Relaxed structures: R-3m PtCoO2(0001) on Fm-3m SrTe(100)

10 cells of PtCoO2(0001) on 3 of SrTe(100), with [10-10] along [011]; the film is strained by +0.7% and −3.1% in the plane and +0.7% along its normal. The learned potential PET-MAD placed the film on the substrate, for up to three pairs of terminations. DFT then relaxed up to 6 Å on each side of the interface, with the rest of the substrate held and the rest of the film rigid, and the same atoms of each slab alone.

The interface (20 Co, 40 O, 20 Pt, 18 Sr and 18 Te atoms), relaxed in r2SCAN+rVV10:
116
Lattice="4.723 0 0 0 14.169 0 0 0 43.2" pbc="T T F"
Te 0.004 0.004 7.025
Te 0.004 4.727 7.025
Te 0.004 9.45 7.025
Sr 2.368 2.364 7.151
Sr 2.368 7.087 7.151
Sr 2.368 11.81 7.151
Sr 0.007 0.005 10.367
Te 2.365 2.365 10.41
Sr 0.007 4.728 10.367
Te 2.365 7.089 10.41
Sr 0.007 9.45 10.367
Te 2.365 11.812 10.41
Te 0 0 13.717
Sr 2.361 2.361 13.717
Te 0 4.723 13.717
Sr 2.361 7.085 13.717
Te 0 9.446 13.717
Sr 2.361 11.807 13.717
Sr 0 0 17.057
Te 2.361 2.361 17.057
Sr 0 4.723 17.057
Te 2.361 7.085 17.057
Sr 0 9.446 17.057
Te 2.361 11.807 17.057
Te 0 14.162 20.347
Sr 2.357 2.349 20.41
Te 0 4.718 20.371
Sr 2.366 7.08 20.418
Te 4.722 9.441 20.366
Sr 2.357 11.806 20.406
Sr 0.005 14.146 23.639
Sr 4.684 4.652 23.677
Sr 4.676 9.491 23.669
Te 2.315 2.273 23.916
Te 2.323 11.848 23.915
Te 2.432 7.083 23.999
Pt 1.171 1.399 26.197
Pt 3.474 2.782 26.212
Pt 1.134 4.191 26.202
Pt 3.455 5.634 26.213
Pt 1.125 7.01 26.239
Pt 3.451 8.389 26.213
Pt 1.133 9.838 26.198
Pt 3.469 11.262 26.208
Pt 1.168 12.647 26.197
Pt 3.491 14.106 26.187
O 1.103 1.34 28.301
O 3.495 2.781 28.308
O 3.483 5.581 28.343
O 1.082 7.015 28.322
O 3.483 8.454 28.33
O 3.494 11.254 28.305
O 1.101 12.695 28.299
O 1.109 4.194 28.378
O 1.108 9.843 28.375
O 3.486 14.103 28.358
Co 2.712 1.343 29.294
Co 0.348 2.769 29.303
Co 2.709 4.183 29.314
Co 0.339 5.593 29.319
Co 2.703 7.017 29.297
Co 0.339 8.442 29.315
Co 2.708 9.853 29.31
Co 0.347 11.265 29.302
Co 2.712 12.691 29.293
Co 0.342 14.102 29.298
O 4.298 1.346 30.287
O 1.939 2.76 30.289
O 4.305 4.174 30.299
O 1.94 5.605 30.293
O 4.285 7.018 30.292
O 1.938 8.431 30.291
O 4.304 9.859 30.296
O 1.939 11.273 30.287
O 4.298 12.688 30.287
O 1.943 14.101 30.283
Pt 4.298 1.351 32.295
Pt 1.936 2.768 32.295
Pt 4.298 4.184 32.295
Pt 1.936 5.601 32.295
Pt 4.298 7.018 32.295
Pt 1.936 8.435 32.295
Pt 4.298 9.852 32.295
Pt 1.936 11.269 32.295
Pt 4.298 12.686 32.295
Pt 1.936 14.103 32.295
O 4.298 1.353 34.264
O 1.937 2.77 34.264
O 4.298 4.187 34.264
O 1.937 5.604 34.264
O 4.298 7.021 34.264
O 1.937 8.438 34.264
O 4.298 9.854 34.264
O 1.937 11.271 34.264
O 4.298 12.688 34.264
O 1.937 14.105 34.264
Co 1.17 1.354 35.279
Co 3.532 2.771 35.279
Co 1.17 4.188 35.279
Co 3.532 5.605 35.279
Co 1.17 7.022 35.279
Co 3.532 8.438 35.279
Co 1.17 9.855 35.279
Co 3.532 11.272 35.279
Co 1.17 12.689 35.279
Co 3.532 14.106 35.279
O 2.758 1.355 36.165
O 0.396 2.772 36.165
O 2.758 4.188 36.165
O 0.396 5.605 36.165
O 2.758 7.022 36.165
O 0.396 8.439 36.165
O 2.758 9.856 36.165
O 0.396 11.273 36.165
O 2.758 12.69 36.165
O 0.396 14.107 36.165

The strained slab of R-3m PtCoO2(0001) alone (20 Co, 40 O and 20 Pt atoms), relaxed in r2SCAN+rVV10:
80
Lattice="4.723 0 0 0 14.169 0 0 0 23.04" pbc="T T F"
Pt 1.139 1.349 6.584
Pt 3.5 2.765 6.584
Pt 1.139 4.182 6.585
Pt 3.5 5.599 6.585
Pt 1.139 7.016 6.585
Pt 3.5 8.433 6.585
Pt 1.139 9.85 6.584
Pt 3.5 11.267 6.584
Pt 1.139 12.684 6.584
Pt 3.5 14.101 6.584
O 1.118 1.346 8.642
O 3.479 2.763 8.642
O 1.118 4.18 8.642
O 3.479 5.597 8.642
O 1.118 7.014 8.642
O 3.479 8.431 8.642
O 1.118 9.848 8.642
O 3.479 11.265 8.642
O 1.118 12.682 8.642
O 3.479 14.098 8.642
Co 2.711 1.346 9.621
Co 0.35 2.763 9.621
Co 2.711 4.18 9.621
Co 0.35 5.597 9.621
Co 2.711 7.014 9.621
Co 0.35 8.431 9.621
Co 2.711 9.848 9.621
Co 0.35 11.265 9.621
Co 2.711 12.682 9.621
Co 0.35 14.098 9.621
O 4.304 1.346 10.609
O 1.943 2.763 10.609
O 4.304 4.18 10.609
O 1.943 5.597 10.609
O 4.304 7.014 10.609
O 1.942 8.431 10.609
O 4.304 9.848 10.609
O 1.943 11.264 10.609
O 4.304 12.681 10.609
O 1.943 14.098 10.609
Pt 4.302 1.347 12.615
Pt 1.941 2.764 12.615
Pt 4.302 4.181 12.615
Pt 1.941 5.598 12.615
Pt 4.302 7.015 12.615
Pt 1.941 8.432 12.615
Pt 4.302 9.849 12.615
Pt 1.941 11.265 12.615
Pt 4.302 12.682 12.615
Pt 1.941 14.099 12.615
O 4.303 1.35 14.584
O 1.941 2.767 14.584
O 4.303 4.184 14.584
O 1.941 5.6 14.584
O 4.303 7.017 14.584
O 1.941 8.434 14.584
O 4.303 9.851 14.584
O 1.941 11.268 14.584
O 4.303 12.685 14.584
O 1.941 14.102 14.584
Co 1.175 1.351 15.599
Co 3.536 2.768 15.599
Co 1.175 4.184 15.599
Co 3.536 5.601 15.599
Co 1.175 7.018 15.599
Co 3.536 8.435 15.599
Co 1.175 9.852 15.599
Co 3.536 11.269 15.599
Co 1.175 12.686 15.599
Co 3.536 14.103 15.599
O 2.762 1.351 16.485
O 0.401 2.768 16.485
O 2.762 4.185 16.485
O 0.401 5.602 16.485
O 2.762 7.019 16.485
O 0.401 8.436 16.485
O 2.762 9.853 16.485
O 0.401 11.27 16.485
O 2.762 12.686 16.485
O 0.401 14.103 16.485

The interface (20 Co, 40 O, 20 Pt, 18 Sr and 18 Te atoms), relaxed in r2SCAN+rVV10:
116
Lattice="4.723 0 0 0 14.169 0 0 0 43.2" pbc="T T F"
Te 0.004 0.004 6.798
Te 0.004 4.727 6.798
Te 0.004 9.45 6.798
Sr 2.368 2.364 6.924
Sr 2.368 7.087 6.924
Sr 2.368 11.81 6.924
Sr 0.007 0.005 10.139
Sr 0.007 4.728 10.139
Sr 0.007 9.45 10.139
Te 2.365 2.365 10.182
Te 2.365 7.089 10.182
Te 2.365 11.812 10.182
Te 0 0 13.489
Sr 2.361 2.361 13.489
Te 0 4.723 13.489
Sr 2.361 7.085 13.489
Te 0 9.446 13.489
Sr 2.361 11.807 13.489
Sr 0 0 16.829
Te 2.361 2.361 16.829
Sr 0 4.723 16.829
Te 2.361 7.085 16.829
Sr 0 9.446 16.829
Te 2.361 11.807 16.829
Sr 2.364 7.081 20.129
Sr 2.356 2.359 20.151
Sr 2.356 11.803 20.151
Te 4.715 14.165 20.155
Te 4.719 4.766 20.289
Te 4.718 9.396 20.287
Te 2.286 2.237 23.362
Te 2.288 11.908 23.363
Sr 0.053 14.157 24.124
Te 1.766 7.071 24.224
Sr 4.554 4.324 24.368
Sr 4.556 9.821 24.368
O 3.87 2.83 26.334
O 1.499 4.232 26.333
O 3.887 5.646 26.345
O 1.555 7.072 26.305
O 3.887 8.498 26.344
O 1.499 9.911 26.333
O 3.87 11.313 26.335
O 3.854 14.156 26.346
O 1.481 1.39 26.358
O 1.481 12.754 26.358
Co 3.081 1.407 27.297
Co 0.732 2.811 27.312
Co 3.094 4.233 27.316
Co 0.748 5.634 27.32
Co 3.139 7.072 27.318
Co 0.748 8.509 27.32
Co 3.094 9.911 27.316
Co 0.732 11.333 27.312
Co 3.081 12.736 27.297
Co 0.723 14.156 27.327
O 4.672 1.409 28.311
O 2.326 2.819 28.305
O 4.695 4.247 28.308
O 2.345 5.661 28.305
O 4.713 7.072 28.306
O 2.345 8.482 28.305
O 4.695 9.897 28.308
O 2.327 11.325 28.305
O 4.672 12.734 28.311
O 2.328 14.156 28.303
Pt 4.68 1.408 30.293
Pt 2.323 2.821 30.291
Pt 4.688 4.244 30.294
Pt 2.329 5.657 30.293
Pt 4.691 7.072 30.294
Pt 2.329 8.487 30.293
Pt 4.688 9.9 30.294
Pt 2.323 11.324 30.291
Pt 4.68 12.736 30.293
Pt 2.321 14.157 30.29
O 4.681 1.404 32.298
O 2.32 2.821 32.298
O 4.681 4.238 32.298
O 2.32 5.654 32.298
O 4.681 7.071 32.298
O 2.32 8.488 32.298
O 4.681 9.905 32.298
O 2.32 11.322 32.298
O 4.681 12.739 32.298
O 2.32 14.156 32.298
Co 1.552 1.402 33.278
Co 3.913 2.819 33.278
Co 1.552 4.236 33.278
Co 3.913 5.653 33.278
Co 1.552 7.07 33.278
Co 3.913 8.487 33.278
Co 1.552 9.904 33.278
Co 3.913 11.321 33.278
Co 1.552 12.738 33.278
Co 3.913 14.155 33.278
O 3.144 1.403 34.227
O 0.782 2.82 34.227
O 3.144 4.237 34.227
O 0.782 5.654 34.227
O 3.144 7.071 34.227
O 0.782 8.487 34.227
O 3.144 9.904 34.227
O 0.782 11.321 34.227
O 3.144 12.738 34.227
O 0.782 14.155 34.227
Pt 0.78 0.01 36.358
Pt 3.141 1.427 36.358
Pt 0.78 2.844 36.358
Pt 3.141 4.261 36.358
Pt 0.78 5.678 36.358
Pt 3.141 7.095 36.358
Pt 0.78 8.511 36.358
Pt 3.141 9.928 36.358
Pt 0.78 11.345 36.358
Pt 3.141 12.762 36.358

The strained slab of R-3m PtCoO2(0001) alone (20 Co, 40 O and 20 Pt atoms), relaxed in r2SCAN+rVV10:
80
Lattice="4.723 0 0 0 14.169 0 0 0 23.04" pbc="T T F"
O 1.509 1.404 6.52
O 3.871 2.821 6.52
O 1.509 4.238 6.52
O 3.871 5.655 6.52
O 1.509 7.072 6.52
O 3.871 8.489 6.52
O 1.509 9.905 6.52
O 3.871 11.322 6.52
O 1.509 12.739 6.52
O 3.871 14.156 6.52
Co 3.097 1.404 7.419
Co 0.736 2.821 7.419
Co 3.097 4.238 7.419
Co 0.736 5.655 7.419
Co 3.097 7.072 7.419
Co 0.736 8.489 7.419
Co 3.097 9.905 7.419
Co 0.736 11.322 7.419
Co 3.097 12.739 7.419
Co 0.736 14.156 7.419
O 4.693 1.404 8.441
O 2.331 2.821 8.441
O 4.693 4.238 8.441
O 2.331 5.655 8.441
O 4.693 7.072 8.441
O 2.331 8.489 8.441
O 4.693 9.905 8.441
O 2.332 11.322 8.441
O 4.693 12.739 8.441
O 2.331 14.156 8.441
Pt 4.689 1.405 10.422
Pt 2.327 2.822 10.422
Pt 4.689 4.239 10.422
Pt 2.327 5.656 10.422
Pt 4.689 7.073 10.422
Pt 2.327 8.49 10.422
Pt 4.689 9.907 10.422
Pt 2.327 11.324 10.422
Pt 4.689 12.741 10.422
Pt 2.327 14.157 10.422
O 4.685 1.407 12.426
O 2.324 2.824 12.426
O 4.685 4.24 12.426
O 2.324 5.657 12.426
O 4.685 7.074 12.426
O 2.324 8.491 12.426
O 4.685 9.908 12.426
O 2.324 11.325 12.426
O 4.685 12.742 12.426
O 2.324 14.159 12.426
Co 1.556 1.405 13.406
Co 3.918 2.822 13.406
Co 1.556 4.239 13.406
Co 3.918 5.656 13.406
Co 1.556 7.073 13.406
Co 3.918 8.49 13.406
Co 1.556 9.907 13.406
Co 3.918 11.324 13.406
Co 1.556 12.741 13.406
Co 3.918 14.157 13.406
O 3.148 1.406 14.356
O 0.786 2.823 14.356
O 3.148 4.24 14.356
O 0.786 5.657 14.356
O 3.148 7.073 14.356
O 0.786 8.49 14.356
O 3.148 9.907 14.356
O 0.786 11.324 14.356
O 3.148 12.741 14.356
O 0.786 14.158 14.356
Pt 0.784 0.013 16.487
Pt 3.146 1.43 16.487
Pt 0.784 2.847 16.487
Pt 3.146 4.264 16.487
Pt 0.784 5.681 16.487
Pt 3.146 7.098 16.487
Pt 0.784 8.514 16.487
Pt 3.146 9.931 16.487
Pt 0.784 11.348 16.487
Pt 3.146 12.765 16.487
